Relaxed surfaces of Mg3MoO6 (R3)

Miller indices refer to the conventional cell with roughly a = 5.2 Å, c = 14.0 Å. A slab's termination, or an adsorbate's site, needn't be the most stable one. Unless it was free, the lattice is the bulk crystal's, which may come from another functional.

A (0001) slab (9 Mg, 3 Mo and 18 O atoms), relaxed in r2SCAN with the first 10 atoms held:
30
Lattice="5.1254 0 0 -2.5627 4.4387 0 0 0 27.7636" pbc="T T F"
Mg 0 2.959 11.89
O -0.72 1.309 12.767
O 1.789 3.16 12.767
O -1.069 4.408 12.767
Mg 2.563 1.48 13.505
Mo 0 0 14.082
O 3.502 0.151 14.982
O 0.942 1.33 14.982
O 3.244 2.958 14.982
Mg 0 2.959 15.874
Mg 0 0 7.818
O 1.841 0.125 8.179
O 4.097 1.532 8.179
O 1.751 2.782 8.179
Mg 0 2.959 9.075
Mo 2.563 1.48 9.326
O 3.268 0.019 10.369
O 0.945 1.599 10.369
O 3.475 2.82 10.369
Mg 0 0 11.244
Mg 2.563 1.48 16.273
O -0.901 1.682 17.427
O 1.557 2.817 17.427
O -0.656 4.378 17.427
Mg 0 0 18.156
Mg 2.563 1.48 18.831
Mo 0 2.959 18.84
O 0.723 1.492 19.554
O -1.632 3.067 19.554
O 0.909 4.319 19.554

A (10-17) slab (18 Mg, 6 Mo and 36 O atoms), relaxed in r2SCAN with the first 24 atoms held:
60
Lattice="5.1254 0 0 -2.5627 11.3327 0 0 0 26.166" pbc="T T F"
O 1.842 6.291 11.125
Mg 0 2.824 11.22
Mg 2.563 4.427 11.257
O 0.94 0.973 11.372
O -1.069 7.515 11.669
O 3.244 2.464 12.035
O 1.789 8.656 12.175
Mg 2.563 10.491 12.183
Mo 2.563 0.745 12.256
O 0.942 3.951 12.695
O -0.72 10.347 12.927
Mg 2.563 6.881 13.021
Mg 0 8.484 13.058
O 3.502 5.029 13.174
O 4.057 0.239 13.471
O 0.681 6.521 13.836
O 1.789 1.38 13.977
Mg 2.563 3.215 13.985
Mo 0 4.802 14.058
O -1.62 8.008 14.497
O 4.405 3.071 14.729
Mg 0 10.938 14.823
Mg 0 1.208 14.86
O 0.94 9.086 14.976
O 1.11 2.897 7.285
O 3.624 3.965 7.671
Mo 0.137 3.773 8.413
O 0.806 5.487 8.412
Mg 2.654 2.162 8.531
O 2.039 0.329 8.603
Mg 2.734 5.315 8.782
O 3.434 7.148 9.122
O 4.511 2.129 9.32
Mg 0.339 0.447 9.483
Mg -0.015 10.083 9.532
O 0.954 8.35 9.623
O 1.583 3.44 9.854
O -0.92 4.652 10.239
Mg 0.011 6.443 10.215
O -1.898 9.797 10.195
Mo 2.569 8.053 10.433
O 0.95 11.23 10.937
O 1.473 4.278 15.287
Mg -0.006 7.317 15.713
O -1.831 10.593 15.715
O -0.701 5.438 15.89
Mo 2.557 8.8 15.973
O 3.516 0.805 16.256
Mg 2.594 5.305 16.487
O 1.816 7.112 16.515
Mg -0.131 3.591 16.565
O 0.862 1.965 17.016
O -1.037 8.332 17.06
O 3.077 3.449 17.442
Mg 0.029 0.143 17.573
Mo 2.683 1.618 17.639
O 1.786 9.663 17.579
Mg -0.055 9.644 18
O 1.788 0.051 18.375
O 3.905 1.342 18.861

A (10-14) slab (12 Mg, 4 Mo and 24 O atoms), relaxed in r2SCAN with the first 18 atoms held:
40
Lattice="5.1254 0 0 0 7.4958 0 0 0 25.3365" pbc="T T F"
O 4.352 6.196 10.64
O 0.94 2.436 10.738
Mg 0 4.27 11.035
Mg 0 0.48 11.089
Mo 2.563 2.003 11.541
Mg 2.563 5.817 11.456
O 3.244 3.725 11.739
O 1.842 0.162 11.776
O 4.057 1.22 12.599
O 0.942 5.009 12.738
O 1.789 2.205 13.364
O 3.502 5.941 13.462
Mg 2.563 0.279 13.759
Mg 2.563 3.985 13.813
Mg 0 1.826 14.18
Mo 0 5.507 14.265
O 4.405 3.666 14.5
O 0.681 7.229 14.463
O 1.022 5.525 7.412
O 1.912 2.517 7.926
O 3.546 6.594 7.997
Mg 2.44 0.721 8.385
Mg 2.462 4.333 8.357
Mo 5.087 5.99 8.72
Mg 0.196 2.376 8.787
O 0.63 0.277 9.046
O 4.374 4.133 8.971
O 1.487 5.162 9.928
O 3.485 1.542 10.039
O 3.564 1.013 15.438
O 1.472 4.689 15.356
O 4.441 5.694 16.257
Mg 5.02 3.687 16.408
O 0.875 1.948 16.505
Mg 0.054 0.031 16.634
Mg 2.604 5.386 16.76
Mo 2.705 1.45 16.969
O 3.106 3.28 17.191
O 1.864 7.185 17.221
O 3.904 0.895 18.12
